Relaxed structures from a DFT study of these cases:
- an O vacancy with added N near the interface of amorphous SiO2 on amorphous InGaZnO4 (model 2)
- an O vacancy near the interface of amorphous SiO2 on amorphous InGaZnO4 (model 2)

They can include metastable forms and reference structures, such as a clean host or a free molecule. Learned potentials proposed many of the starting structures, and made any amorphous part.

A periodic cell (Ga20In20NO149Si35Zn20, net moment 1 μB), relaxed in r2SCAN:
245
Lattice="11 0 0 0 11 0 0 0 26.7144" pbc="T T T"
In 8.405 5.785 0.093
In 10.994 9.036 0.068
Zn 9.027 1.16 0.239
O 6.99 1.45 0.163
O 3.525 9.053 0.156
O 7.25 3.953 0.539
Zn 10.73 3.516 0.617
O 6.714 6.911 0.741
O 6.804 9.488 0.905
Zn 5.903 0.176 1.001
O 9.747 10.547 0.997
Ga 2.545 10.521 1.112
Zn 2.661 7.564 1.243
O 9.73 7.811 1.294
Zn 2.357 2.548 1.729
O 3.958 6.242 1.684
O 4.229 0.051 1.799
O 9.542 2.411 1.791
O 1.438 9.177 1.815
O 1.024 4.074 2.015
O 9.083 5.33 2.094
O 1.625 0.849 2.162
In 8.49 9.234 2.27
Zn 10.706 6.563 2.355
Zn 10.565 0.729 2.452
In 7.895 3.438 2.588
In 5.72 6.664 2.586
O 1.487 6.836 2.941
O 3.537 3.329 2.962
In 2.838 5.245 3.183
O 6.602 2.002 3.361
O 7.468 7.645 3.454
Ga 4.561 10.265 3.469
O 8.937 10.824 3.543
O 6.751 5.072 3.635
Ga 1.622 8.593 3.641
O 3.528 8.759 3.704
O 6.364 10.193 3.749
In 0.059 3.615 3.794
Ga 8.49 5.988 3.833
Zn 4.817 2.397 4.017
Zn 1.916 0.835 4.269
O 0.161 1.645 4.253
Ga 7.358 0.67 4.433
O 9.145 4.075 4.401
O 4.436 6.262 4.408
O 10.063 6.747 4.421
O 3.856 0.632 4.492
O 0.911 10.021 4.618
O 1.542 4.646 5.073
Zn 6.882 8.686 5.112
Zn 10.082 0.102 5.155
Ga 5.729 5.15 5.321
Ga 3.715 7.723 5.445
O 1.787 7.786 5.541
O 4.567 3.649 5.594
O 8.628 1.352 5.652
O 5.026 9.021 5.957
Ga 2.763 3.625 6.13
In 0.245 6.343 6.112
O 6.644 6.74 6.117
O 8.303 9.58 6.096
O 6.174 0.964 6.219
O 2.361 1.807 6.285
In 9.034 3.251 6.412
O 7.047 4.233 6.389
In 4.298 0.08 6.511
Ga 1.083 9.489 6.463
O 10.981 10.981 6.934
O 3.97 6.681 7.017
O 9.556 5.313 7.11
Zn 6.141 2.696 7.224
Zn 7.854 0.399 7.292
Ga 7.741 5.804 7.306
O 2.685 9.894 7.259
Ga 0.888 1.492 7.417
O 10.882 3.024 7.421
O 10.861 8.331 7.437
Zn 5.562 7.754 7.484
Ga 9.04 8.849 7.576
O 2.79 4.125 7.89
O 8.033 2.281 8.134
O 1.055 6.108 8.173
Ga 2.955 5.966 8.345
O 8.204 7.404 8.345
O 4.421 0.622 8.584
Zn 10.984 4.52 8.659
O 8.358 10.133 8.784
Zn 3.33 2.514 8.861
O 5.379 3.075 8.945
O 7.198 5.242 9.043
O 5.413 8.748 9.044
O 1.662 1.444 9.094
Ga 0.651 7.826 9.217
In 3.535 9.724 9.169
O 2.561 7.762 9.538
Ga 8.594 2.713 9.812
O 4.161 5.784 9.776
Ga 8.705 6.186 9.809
Ga 5.636 4.656 9.86
O 0.486 9.582 10.029
Zn 9.822 10.581 10.01
O 9.95 1.515 10.18
O 9.491 4.394 10.15
O 10.325 7.072 10.232
In 7.014 8.96 10.309
In 5.307 1.37 10.393
Ga 0.684 1.996 10.525
O 3.714 2.657 10.841
O 1.043 3.811 10.856
O 7.352 2.168 11.107
Ga 3.704 7.098 11.112
O 3.475 10.592 11.055
O 7.882 7.138 11.176
O 6.094 10.652 11.315
O 8.731 9.745 11.521
Ga 2.739 3.903 11.67
N 5.957 4.74 11.73
In 1.558 10.109 11.734
O 5.302 7.913 11.845
Zn 10.567 4.666 11.925
O 0.915 1.1 12.103
O 3.075 5.665 12.233
In 9.661 7.947 12.238
O 2.7 8.254 12.271
In 7.663 0.416 12.423
Zn 6.845 3.383 12.735
In 4.394 9.671 12.747
O 10.788 6.302 12.848
In 6.673 6.458 12.786
Zn 1.464 7.06 13.179
O 0.309 9.061 13.305
O 2.6 3.422 13.444
O 6.233 1.788 13.524
O 10.349 3.448 13.617
O 8.088 4.717 13.557
O 8.162 7.597 13.832
O 2.45 10.488 13.795
O 8.997 0.702 13.867
In 0.963 2.096 13.898
O 5.585 10.443 14.223
In 3.47 5.089 14.279
O 5.271 6.252 14.436
Si 1.148 9.856 14.486
Si 9.181 4.073 14.59
Si 5.632 0.954 14.788
O 0.186 0.073 15.006
O 2.175 6.518 15.081
O 4.185 1.543 15.243
Si 9.544 10.972 15.163
Si 8.177 8.103 15.37
O 9.006 9.476 15.366
O 8.307 3.004 15.452
O 1.659 2.466 15.742
Si 5.306 7.255 15.741
O 4.031 8.252 15.667
O 9.875 4.983 15.768
O 6.615 8.16 15.824
O 1.44 8.923 15.765
O 6.615 1.109 16.083
Si 3.185 2.415 16.145
Si 2.521 7.772 16.07
O 3.895 3.992 16.163
O 9.21 0.773 16.518
Si 7.998 1.835 16.518
O 8.865 7.2 16.499
O 5.111 6.229 16.984
Si 9.415 5.813 17.087
Si 4.668 4.747 17.44
O 2.526 7.499 17.647
O 3.191 1.954 17.681
O 5.934 3.887 17.865
O 8.263 5.046 17.927
O 7.98 2.403 18.028
O 10.572 6.17 18.164
O 0.765 0.779 18.409
Si 7.412 3.819 18.533
O 3.646 4.823 18.661
Si 2.035 1.77 18.789
Si 2.572 7.911 19.212
O 1.408 3.182 19.262
O 9.88 9.771 19.259
O 2.993 9.448 19.465
Si 10.867 0.051 19.564
Si 10.856 6.541 19.724
O 1.131 7.526 19.808
O 2.905 1.078 19.972
O 3.653 7.038 20.017
O 7.371 3.86 20.142
Si 3.802 5.447 20.158
O 9.935 1.135 20.351
O 9.684 7.421 20.438
O 0.124 5.137 20.511
Si 2.567 10.603 20.532
Si 9.295 8.988 20.605
O 0.969 10.511 20.636
Si 1.263 3.985 20.662
O 5.262 5.236 20.74
O 2.655 4.737 21.038
O 7.703 9.055 20.965
Si 6.497 4.442 21.381
Si 9.402 0.591 21.794
O 0.995 2.857 21.79
O 9.829 9.978 21.836
O 7.779 0.544 21.892
O 3.202 10.485 21.984
Si 7.248 10.019 22.223
O 5.872 3.239 22.256
O 7.347 5.468 22.26
O 5.657 9.882 22.322
O 10.045 1.516 22.946
Si 4.407 10.611 23.029
Si 0.469 2.263 23.189
O 4.88 1.104 23.405
O 9.626 4.991 23.406
O 8.814 7.407 23.367
Si 8.265 5.88 23.524
Si 5.313 2.634 23.626
O 7.851 9.739 23.711
O 1.39 1.216 24.036
O 3.959 3.372 24.192
O 0.48 3.483 24.233
O 0.945 6.011 24.287
Si 8.876 8.669 24.384
O 3.887 9.913 24.379
Si 10.783 4.897 24.504
O 6.469 2.827 24.759
O 3.221 7.35 24.817
O 10.316 9.17 24.839
O 7.56 5.637 24.928
Si 2.057 6.379 25.404
Si 4.002 8.662 25.383
O 5.586 8.33 25.456
Si 1.213 1.269 25.663
Si 3.469 3.529 25.724
O 8.165 8.187 25.791
O 2.754 4.962 25.925
O 10.237 4.912 26.053
O 10.793 1.835 26.2
O 2.388 2.364 26.258
O 1.539 10.81 26.269
Si 6.376 2.911 26.381
Si 6.744 8.257 26.549
O 1.3 7.153 26.603
O 4.769 3.183 26.675

A periodic cell (Ga20In20NO149Si35Zn20, charge +1), relaxed in r2SCAN:
245
Lattice="11 0 0 0 11 0 0 0 26.7144" pbc="T T T"
In 8.382 5.754 0.063
In 10.997 9.048 0.08
Zn 9.021 1.178 0.234
O 6.984 1.445 0.17
O 3.531 9.061 0.167
O 7.244 3.941 0.541
Zn 10.734 3.527 0.608
O 6.716 6.896 0.745
Zn 5.885 0.148 0.949
O 6.805 9.473 0.91
O 9.739 10.573 1.029
Ga 2.553 10.528 1.117
Zn 2.661 7.573 1.241
O 9.747 7.856 1.334
Zn 2.359 2.557 1.707
O 3.953 6.245 1.683
O 4.235 0.064 1.802
O 9.55 2.424 1.798
O 1.442 9.192 1.825
O 1.028 4.083 2.011
O 9.081 5.343 2.081
O 1.634 0.859 2.188
Zn 10.709 6.565 2.344
In 8.476 9.241 2.288
Zn 10.571 0.747 2.456
In 7.896 3.444 2.585
In 5.72 6.66 2.581
O 1.488 6.848 2.938
O 3.509 3.318 2.987
In 2.831 5.249 3.174
O 6.613 2.023 3.399
O 7.464 7.648 3.46
Ga 4.574 10.269 3.464
O 6.755 5.075 3.634
Ga 1.616 8.603 3.643
O 8.957 10.847 3.557
O 3.525 8.774 3.713
In 0.059 3.619 3.782
Ga 8.493 5.995 3.822
O 6.38 10.196 3.757
Zn 4.816 2.403 4.014
O 0.149 1.643 4.25
Zn 1.926 0.863 4.292
O 9.147 4.071 4.399
O 4.436 6.26 4.403
O 10.066 6.745 4.419
O 3.872 0.628 4.505
Ga 7.348 0.679 4.457
O 0.89 10.03 4.627
O 1.536 4.657 5.069
Zn 6.891 8.676 5.122
Zn 10.088 0.072 5.162
Ga 5.733 5.151 5.317
Ga 3.717 7.723 5.435
O 1.786 7.796 5.537
O 4.576 3.647 5.605
O 8.655 1.327 5.677
O 5.038 9.015 5.957
Ga 2.764 3.638 6.117
In 0.244 6.34 6.109
O 6.641 6.736 6.123
O 8.332 9.571 6.085
O 6.204 0.96 6.225
O 2.332 1.825 6.245
In 9.039 3.263 6.41
O 7.053 4.23 6.386
In 4.331 0.052 6.509
Ga 1.089 9.482 6.467
O 10.982 10.989 6.928
O 3.964 6.683 7.006
O 9.556 5.319 7.11
Zn 6.136 2.705 7.222
Zn 7.872 0.4 7.322
Ga 7.743 5.803 7.308
O 2.688 9.903 7.254
Ga 0.887 1.506 7.406
O 10.87 3.026 7.435
O 10.866 8.335 7.443
Zn 5.555 7.742 7.491
Ga 9.042 8.838 7.581
O 2.788 4.122 7.885
O 8.019 2.286 8.137
O 1.059 6.108 8.17
Ga 2.957 5.97 8.34
O 8.195 7.401 8.35
O 4.415 0.63 8.569
Zn 0.005 4.519 8.675
O 8.366 10.128 8.784
Zn 3.336 2.518 8.853
O 5.369 3.075 8.946
O 7.21 5.222 9.046
O 5.415 8.767 9.032
O 1.668 1.456 9.08
Ga 0.654 7.828 9.221
In 3.527 9.723 9.166
O 2.566 7.758 9.53
Ga 8.598 2.724 9.815
O 4.188 5.799 9.753
Ga 8.712 6.179 9.812
Ga 5.647 4.653 9.872
O 0.5 9.59 10.023
Zn 9.82 10.572 10.027
O 9.947 1.512 10.17
O 9.502 4.393 10.152
O 10.322 7.082 10.23
In 7.006 8.943 10.322
In 5.297 1.353 10.391
Ga 0.684 1.996 10.519
O 3.701 2.638 10.831
O 1.053 3.815 10.832
O 7.343 2.194 11.112
Ga 3.721 7.099 11.101
O 3.488 10.592 11.053
O 7.882 7.12 11.18
O 6.107 10.659 11.302
O 8.726 9.732 11.525
Ga 2.745 3.903 11.665
In 1.563 10.113 11.736
N 5.894 4.716 11.752
O 5.319 7.921 11.83
Zn 10.581 4.661 11.925
O 0.921 1.105 12.095
O 3.124 5.658 12.219
In 9.66 7.938 12.251
O 2.713 8.248 12.258
In 7.653 0.404 12.445
Zn 6.82 3.386 12.716
O 10.809 6.299 12.834
In 6.667 6.442 12.786
In 4.389 9.661 12.76
Zn 1.472 7.076 13.191
O 0.325 9.048 13.302
O 2.577 3.433 13.432
O 6.244 1.802 13.53
O 8.054 4.707 13.545
O 10.329 3.456 13.602
O 9.023 0.721 13.844
O 8.169 7.569 13.833
O 2.462 10.475 13.787
In 0.944 2.103 13.896
O 5.613 10.459 14.197
In 3.478 5.079 14.284
O 5.271 6.254 14.428
Si 1.157 9.851 14.487
Si 9.161 4.07 14.584
Si 5.636 0.962 14.796
O 0.192 0.071 14.991
O 2.185 6.523 15.067
Si 9.549 10.978 15.147
O 4.182 1.538 15.236
O 8.994 9.486 15.319
O 8.298 2.995 15.44
Si 8.182 8.102 15.365
O 1.657 2.464 15.731
O 9.844 4.999 15.748
Si 5.31 7.25 15.74
O 4.038 8.253 15.659
O 6.619 8.156 15.815
O 1.447 8.922 15.764
O 6.617 1.107 16.086
Si 3.18 2.406 16.146
Si 2.53 7.771 16.071
O 3.891 3.983 16.16
O 9.214 0.772 16.503
Si 8.002 1.835 16.52
O 8.887 7.227 16.503
O 5.113 6.217 16.974
Si 9.401 5.82 17.084
Si 4.665 4.738 17.441
O 2.536 7.492 17.643
O 3.179 1.94 17.678
O 5.925 3.868 17.863
O 8.23 5.059 17.899
O 7.994 2.412 18.024
O 10.557 6.147 18.166
O 0.756 0.77 18.417
Si 7.406 3.823 18.527
O 3.64 4.823 18.657
Si 2.028 1.758 18.796
Si 2.567 7.906 19.211
O 1.407 3.174 19.264
O 9.871 9.765 19.271
O 2.986 9.443 19.464
Si 10.86 0.043 19.575
Si 10.849 6.532 19.725
O 1.119 7.522 19.79
O 2.901 1.068 19.977
O 3.641 7.032 20.022
O 7.375 3.866 20.134
Si 3.798 5.442 20.157
O 9.93 1.127 20.365
O 9.678 7.411 20.443
O 0.127 5.133 20.515
Si 2.562 10.593 20.537
Si 9.291 8.978 20.616
O 0.964 10.502 20.644
Si 1.263 3.978 20.663
O 5.263 5.236 20.727
O 2.659 4.724 21.039
O 7.699 9.043 20.981
Si 6.502 4.453 21.371
Si 9.401 0.581 21.807
O 0.993 2.853 21.794
O 7.778 0.535 21.915
O 9.824 9.967 21.851
O 3.194 10.469 21.991
O 7.357 5.489 22.237
Si 7.243 10.01 22.235
O 5.882 3.258 22.263
O 5.652 9.879 22.334
O 10.047 1.507 22.96
Si 4.401 10.614 23.029
Si 0.469 2.26 23.191
O 4.866 1.115 23.387
O 9.622 4.977 23.402
O 8.846 7.4 23.384
Si 8.268 5.879 23.509
Si 5.308 2.639 23.618
O 7.837 9.72 23.729
O 1.392 1.216 24.045
O 3.957 3.38 24.194
O 0.484 3.481 24.239
O 0.937 6.017 24.292
Si 8.877 8.666 24.394
O 3.895 9.931 24.396
Si 10.782 4.895 24.497
O 6.458 2.814 24.763
O 3.211 7.364 24.827
O 7.541 5.627 24.903
O 10.303 9.201 24.866
Si 2.05 6.386 25.407
Si 4.004 8.67 25.387
O 5.585 8.325 25.466
Si 1.209 1.275 25.666
Si 3.464 3.538 25.722
O 8.174 8.161 25.803
O 2.748 4.97 25.93
O 10.23 4.914 26.048
O 10.789 1.838 26.211
O 2.382 2.372 26.269
O 1.531 10.82 26.29
Si 6.363 2.902 26.38
O 1.293 7.16 26.612
Si 6.748 8.242 26.551
O 4.76 3.185 26.683

A periodic cell (Ga20In20NO149Si35Zn20, charge +4, net moment 1 μB), relaxed in r2SCAN:
245
Lattice="11 0 0 0 11 0 0 0 26.7144" pbc="T T T"
In 8.401 5.775 0.105
In 0.013 8.976 0.051
O 3.514 9.036 0.12
Zn 9.003 1.141 0.199
O 6.98 1.449 0.169
Zn 10.719 3.478 0.583
O 7.232 3.952 0.577
O 6.716 6.901 0.758
Zn 5.845 0.158 0.913
O 6.738 9.46 0.933
O 9.699 10.507 1.015
Ga 2.537 10.471 1.059
Zn 2.683 7.531 1.198
O 9.733 7.76 1.278
Zn 2.348 2.517 1.639
O 3.931 6.212 1.73
O 4.203 0.012 1.803
O 9.553 2.372 1.834
O 1.47 9.118 1.825
O 1.005 4.035 2.004
O 1.573 0.811 2.112
O 9.072 5.293 2.122
In 8.44 9.128 2.239
Zn 10.702 6.48 2.318
Zn 10.53 0.672 2.432
In 7.865 3.389 2.58
In 5.706 6.619 2.585
O 3.459 3.25 2.979
O 1.439 6.756 3.002
In 2.797 5.178 3.183
O 6.555 1.96 3.378
O 7.434 7.601 3.476
Ga 4.516 10.213 3.456
O 8.93 10.757 3.504
O 6.727 5.025 3.643
Ga 1.622 8.502 3.637
In 0.016 3.477 3.726
Ga 8.469 5.939 3.835
O 3.512 8.71 3.823
O 6.298 10.114 3.854
Zn 4.751 2.328 3.992
Zn 1.864 0.662 4.112
O 0.156 1.523 4.295
Ga 7.283 0.611 4.409
O 9.137 3.979 4.41
O 3.76 0.565 4.495
O 4.374 6.188 4.476
O 10.005 6.711 4.474
O 0.835 9.888 4.614
O 1.499 4.503 5.112
Zn 10.014 10.97 5.149
Zn 6.819 8.605 5.16
Ga 5.698 5.082 5.301
Ga 3.687 7.625 5.548
O 8.56 1.223 5.637
O 4.552 3.561 5.631
O 1.759 7.686 5.631
In 0.231 6.165 6.046
O 6.597 6.687 6.122
O 8.268 9.525 6.121
O 6.073 0.888 6.245
Ga 2.753 3.563 6.191
O 4.974 8.925 6.159
In 9.007 3.133 6.39
O 7.027 4.171 6.372
In 4.193 0.028 6.516
Ga 1.016 9.353 6.458
O 2.496 1.732 6.581
O 10.915 10.877 6.892
Zn 6.045 2.656 7.102
O 9.51 5.167 7.119
Ga 7.729 5.732 7.247
O 3.936 6.549 7.175
Zn 7.726 0.299 7.282
O 2.579 9.856 7.294
Ga 0.85 1.339 7.428
O 10.828 2.856 7.474
Zn 5.555 7.606 7.586
O 10.799 8.322 7.567
Ga 8.976 8.79 7.611
O 2.755 4.04 7.975
O 7.934 2.177 8.114
O 0.933 6.011 8.114
O 8.178 7.3 8.323
Ga 2.785 5.876 8.413
Zn 10.89 4.424 8.635
O 4.429 0.4 8.724
Zn 3.214 2.248 8.757
O 8.173 10.027 8.832
O 5.276 3.003 8.861
O 6.939 5.32 9.006
In 3.489 9.554 9.109
O 1.567 1.136 9.151
Ga 0.503 7.662 9.233
O 5.186 8.28 9.339
O 2.418 7.58 9.545
Ga 5.418 4.629 9.641
Ga 8.538 2.622 9.766
Ga 8.546 6.106 9.806
O 9.297 4.325 10.11
Zn 9.607 10.564 10.067
O 9.898 1.456 10.196
O 3.773 5.421 10.168
O 10.263 6.779 10.246
In 5.374 1.447 10.354
Ga 0.622 2.011 10.437
In 6.84 8.94 10.41
O 0.111 9.301 10.392
O 0.974 3.86 10.57
O 3.573 2.45 10.779
O 7.308 2.159 11.11
Ga 3.668 7.397 11.116
Ga 2.775 4.017 11.243
O 7.797 7.109 11.18
O 3.241 9.417 11.214
O 5.839 10.681 11.394
O 8.503 9.751 11.571
N 5.871 4.692 11.724
Zn 10.595 4.857 11.713
In 1.407 10.219 11.731
O 1.028 1.221 12.049
O 5.32 7.952 12.077
In 9.693 8.031 12.084
O 4.951 4.331 12.475
In 7.469 0.312 12.626
O 2.846 6.702 12.587
Zn 7.341 3.328 12.737
O 10.604 6.354 12.869
O 2.368 4.011 13.023
In 6.83 6.62 12.974
In 4.511 9.726 12.971
O 0.535 8.999 13.347
O 6.289 1.981 13.531
O 10.319 3.645 13.489
O 8.105 4.917 13.468
Zn 1.18 7.008 13.585
O 9.107 0.81 13.681
In 1.003 2.441 13.702
O 2.623 10.426 13.683
O 8.308 7.817 13.838
In 3.469 5.35 14.182
O 5.851 10.644 14.236
Si 9.252 4.325 14.538
O 5.399 6.301 14.479
Si 1.306 9.929 14.501
O 0.329 0.19 14.817
Si 5.758 1.177 14.846
Si 9.677 0.179 15.036
O 4.26 1.647 15.227
O 8.339 3.233 15.319
O 2.155 6.6 15.287
O 1.838 2.829 15.436
Si 8.299 8.319 15.389
O 9.057 9.732 15.354
O 4.114 8.311 15.579
O 9.918 5.216 15.716
Si 5.417 7.343 15.769
O 6.713 8.275 15.786
O 1.602 9.104 15.832
O 6.763 1.332 16.099
Si 3.268 2.615 16.072
O 4.022 4.148 16.082
Si 2.627 7.897 16.172
O 9.421 1.091 16.329
Si 8.162 2.087 16.456
O 9.033 7.446 16.502
O 5.205 6.364 17.023
Si 9.483 6.015 17.094
Si 4.751 4.862 17.428
O 3.074 2.085 17.553
O 2.716 7.698 17.734
O 6.016 3.988 17.843
O 8.196 2.659 17.949
O 8.264 5.285 17.864
O 10.653 6.263 18.169
O 0.744 0.845 18.372
Si 7.504 4.005 18.509
O 3.681 4.912 18.607
Si 2 1.854 18.739
O 1.367 3.25 19.24
Si 2.669 8.007 19.332
O 9.92 9.822 19.252
Si 10.877 0.124 19.561
O 3.096 9.524 19.628
Si 10.922 6.622 19.747
O 1.194 7.608 19.822
O 2.943 1.174 19.864
O 7.475 3.974 20.115
Si 3.829 5.461 20.145
O 3.708 7.06 20.098
O 9.91 1.187 20.334
O 9.73 7.48 20.444
O 0.161 5.214 20.529
Si 9.32 9.042 20.593
O 1.003 10.649 20.637
Si 2.604 10.757 20.561
Si 1.268 4.029 20.658
O 5.289 5.186 20.69
O 7.722 9.083 20.937
O 2.688 4.732 21.007
Si 6.541 4.461 21.359
Si 9.384 0.634 21.776
O 0.992 2.906 21.793
O 9.838 10.029 21.831
O 7.763 0.567 21.885
O 3.211 10.78 22.031
O 5.962 3.237 22.249
Si 7.224 10.041 22.178
O 7.324 5.527 22.263
O 5.629 9.905 22.262
O 10.02 1.558 22.936
Si 4.445 10.675 23.036
Si 0.454 2.277 23.169
O 9.579 4.962 23.432
O 8.851 7.416 23.411
O 5.039 1.095 23.527
Si 8.258 5.903 23.51
Si 5.393 2.656 23.626
O 7.8 9.733 23.685
O 1.358 1.206 24.018
O 3.999 3.357 24.169
O 0.459 3.465 24.262
O 0.898 6.004 24.293
O 3.893 9.904 24.344
Si 8.83 8.707 24.386
Si 10.755 4.876 24.511
O 6.523 2.923 24.781
O 3.186 7.338 24.794
O 7.539 5.691 24.933
O 10.262 9.248 24.87
Si 3.985 8.647 25.331
Si 2.043 6.348 25.379
O 5.559 8.283 25.449
Si 1.185 1.237 25.633
Si 3.469 3.5 25.685
O 8.139 8.227 25.809
O 2.743 4.932 25.901
O 10.207 4.894 26.07
O 10.77 1.79 26.221
O 2.376 2.33 26.241
O 1.496 10.77 26.254
Si 6.366 2.921 26.388
Si 6.706 8.241 26.545
O 1.295 7.114 26.608
O 4.75 3.152 26.675

A periodic cell (Ga20In20NO149Si35Zn20, charge +3), relaxed in r2SCAN:
245
Lattice="11 0 0 0 11 0 0 0 26.7144" pbc="T T T"
In 10.989 8.981 0.028
In 8.409 5.781 0.107
O 3.517 9.039 0.12
Zn 9.013 1.111 0.202
O 6.987 1.442 0.167
Zn 10.719 3.473 0.581
O 7.238 3.946 0.573
O 6.72 6.908 0.754
Zn 5.852 0.161 0.932
O 6.741 9.462 0.938
O 9.718 10.486 0.988
Ga 2.531 10.474 1.059
Zn 2.674 7.539 1.201
O 9.726 7.736 1.26
Zn 2.354 2.516 1.653
O 3.928 6.226 1.731
O 4.199 0.016 1.802
O 9.56 2.377 1.846
O 1.467 9.117 1.821
O 1.009 4.037 2.001
O 1.574 0.814 2.111
O 9.067 5.285 2.126
In 8.468 9.142 2.224
Zn 10.698 6.481 2.319
Zn 10.528 0.653 2.407
In 7.856 3.389 2.579
In 5.705 6.637 2.581
O 3.485 3.267 2.964
O 1.433 6.76 3.007
In 2.793 5.181 3.18
O 6.551 1.946 3.361
O 7.431 7.609 3.477
Ga 4.493 10.226 3.461
O 8.883 10.742 3.522
O 6.711 5.031 3.64
Ga 1.612 8.51 3.635
In 10.986 3.476 3.703
Ga 8.457 5.944 3.832
O 3.498 8.719 3.834
O 6.259 10.114 3.882
Zn 4.755 2.328 3.998
Zn 1.846 0.669 4.108
O 0.158 1.546 4.322
Ga 7.318 0.588 4.365
O 9.121 3.991 4.416
O 3.739 0.582 4.494
O 4.361 6.2 4.474
O 9.993 6.718 4.472
O 0.833 9.897 4.606
Zn 10.014 0.031 5.132
O 1.479 4.504 5.104
Zn 6.796 8.611 5.163
Ga 5.68 5.091 5.297
O 8.522 1.25 5.645
O 4.528 3.572 5.627
Ga 3.666 7.631 5.552
O 1.738 7.691 5.637
In 0.218 6.166 6.04
O 6.576 6.69 6.129
Ga 2.727 3.556 6.18
O 4.942 8.925 6.194
O 8.193 9.54 6.17
O 6.029 0.905 6.277
In 8.985 3.136 6.396
O 7.008 4.175 6.366
Ga 0.982 9.364 6.447
In 4.165 0.038 6.516
O 2.477 1.729 6.596
O 10.886 10.876 6.904
Zn 6.017 2.669 7.098
O 9.498 5.175 7.127
Ga 7.712 5.732 7.248
O 3.916 6.545 7.167
Zn 7.689 0.304 7.267
O 2.542 9.874 7.289
Ga 0.829 1.331 7.436
O 10.795 2.844 7.505
Zn 5.529 7.597 7.6
O 10.766 8.323 7.559
Ga 8.947 8.803 7.627
O 2.687 4.033 7.962
O 7.914 2.177 8.141
O 0.923 6.023 8.117
O 8.141 7.312 8.334
Ga 2.781 5.861 8.408
Zn 10.914 4.421 8.631
O 4.401 0.382 8.735
Zn 3.182 2.272 8.768
O 5.227 3.013 8.843
O 8.152 10.033 8.87
O 6.981 5.269 9.004
In 3.463 9.542 9.091
O 1.541 1.145 9.169
Ga 0.496 7.678 9.214
O 5.149 8.234 9.389
O 2.399 7.611 9.528
Ga 5.463 4.6 9.706
Ga 8.538 2.655 9.77
Ga 8.556 6.104 9.793
O 9.33 4.337 10.127
O 3.774 5.448 10.105
Zn 9.598 10.582 10.079
O 10.251 6.817 10.24
In 5.36 1.449 10.316
O 9.873 1.479 10.262
In 6.846 8.933 10.411
O 0.108 9.326 10.384
Ga 0.615 2.031 10.46
O 1.006 3.87 10.598
O 3.566 2.442 10.794
O 7.261 2.258 11.113
Ga 3.721 7.389 11.05
O 7.796 7.095 11.176
O 3.258 9.415 11.214
Ga 2.83 4.042 11.286
O 5.86 10.704 11.381
O 8.503 9.752 11.597
N 5.829 4.706 11.717
Zn 10.619 4.84 11.726
In 1.424 10.227 11.708
O 1.025 1.216 12.062
O 5.347 7.953 12.091
In 9.697 8.028 12.077
O 4.763 4.478 12.343
O 2.898 6.648 12.524
In 7.469 0.344 12.62
Zn 7.273 3.404 12.736
O 10.635 6.356 12.855
In 6.842 6.576 12.967
In 4.526 9.732 12.95
O 2.345 4.002 13.062
O 0.572 8.988 13.327
O 6.278 2.024 13.547
O 10.336 3.628 13.506
O 8.131 4.909 13.519
Zn 1.241 7.001 13.511
O 9.089 0.806 13.711
In 1.023 2.429 13.717
O 2.642 10.435 13.684
O 8.319 7.781 13.838
In 3.504 5.328 14.181
O 5.862 10.666 14.216
O 5.421 6.293 14.492
Si 1.323 9.923 14.486
Si 9.277 4.295 14.563
O 0.33 0.172 14.81
Si 5.762 1.188 14.847
Si 9.682 0.152 15.043
O 4.263 1.639 15.242
O 2.186 6.606 15.245
O 9.091 9.691 15.347
O 8.372 3.207 15.354
Si 8.314 8.289 15.383
O 1.83 2.781 15.478
O 4.137 8.312 15.588
O 9.954 5.186 15.737
Si 5.436 7.34 15.772
O 6.729 8.276 15.791
O 1.62 9.102 15.821
O 6.764 1.322 16.104
Si 3.273 2.604 16.091
O 4.028 4.139 16.092
Si 2.642 7.891 16.153
O 9.417 1.039 16.355
Si 8.171 2.054 16.476
O 9.029 7.409 16.505
O 5.222 6.36 17.029
Si 9.504 5.989 17.102
Si 4.767 4.856 17.43
O 3.11 2.089 17.581
O 2.71 7.675 17.716
O 6.034 3.982 17.841
O 8.298 5.248 17.883
O 8.194 2.621 17.971
O 10.675 6.261 18.171
O 0.763 0.852 18.37
Si 7.516 3.979 18.522
O 3.7 4.905 18.611
Si 2.018 1.856 18.752
O 1.385 3.254 19.247
O 9.924 9.828 19.236
Si 2.68 8.001 19.311
Si 10.888 0.122 19.55
O 3.106 9.523 19.591
Si 10.936 6.624 19.749
O 1.211 7.606 19.823
O 2.949 1.171 19.881
O 7.475 3.955 20.127
Si 3.846 5.465 20.145
O 3.726 7.064 20.08
O 9.932 1.193 20.325
O 9.742 7.488 20.431
O 0.172 5.217 20.532
Si 9.328 9.048 20.582
O 1.014 10.626 20.617
Si 2.613 10.739 20.55
Si 1.281 4.035 20.665
O 5.303 5.192 20.693
O 7.731 9.09 20.924
O 2.7 4.744 21.008
Si 6.544 4.45 21.373
Si 9.394 0.641 21.764
O 1.007 2.909 21.794
O 9.851 10.037 21.812
O 7.773 0.573 21.86
O 3.219 10.734 22.018
O 5.944 3.224 22.242
Si 7.241 10.046 22.174
O 7.325 5.502 22.285
O 5.646 9.903 22.259
O 10.028 1.565 22.922
Si 4.45 10.658 23.032
Si 0.46 2.283 23.171
O 9.591 4.978 23.433
O 8.819 7.418 23.388
O 5.021 1.088 23.512
Si 8.252 5.901 23.538
Si 5.386 2.646 23.627
O 7.83 9.754 23.671
O 1.363 1.21 24.015
O 3.997 3.353 24.17
O 0.463 3.47 24.259
O 0.917 6 24.288
O 3.896 9.893 24.337
Si 8.847 8.703 24.372
Si 10.761 4.884 24.513
O 6.521 2.901 24.774
O 3.2 7.332 24.797
O 10.291 9.209 24.829
O 7.549 5.684 24.955
Si 3.992 8.645 25.337
Si 2.052 6.348 25.383
O 5.568 8.294 25.449
Si 1.192 1.24 25.633
Si 3.474 3.499 25.69
O 8.146 8.254 25.8
O 2.755 4.933 25.904
O 10.225 4.897 26.073
O 10.774 1.791 26.214
O 2.381 2.333 26.239
O 1.51 10.775 26.244
Si 6.376 2.914 26.384
Si 6.719 8.25 26.544
O 1.3 7.115 26.604
O 4.76 3.147 26.67
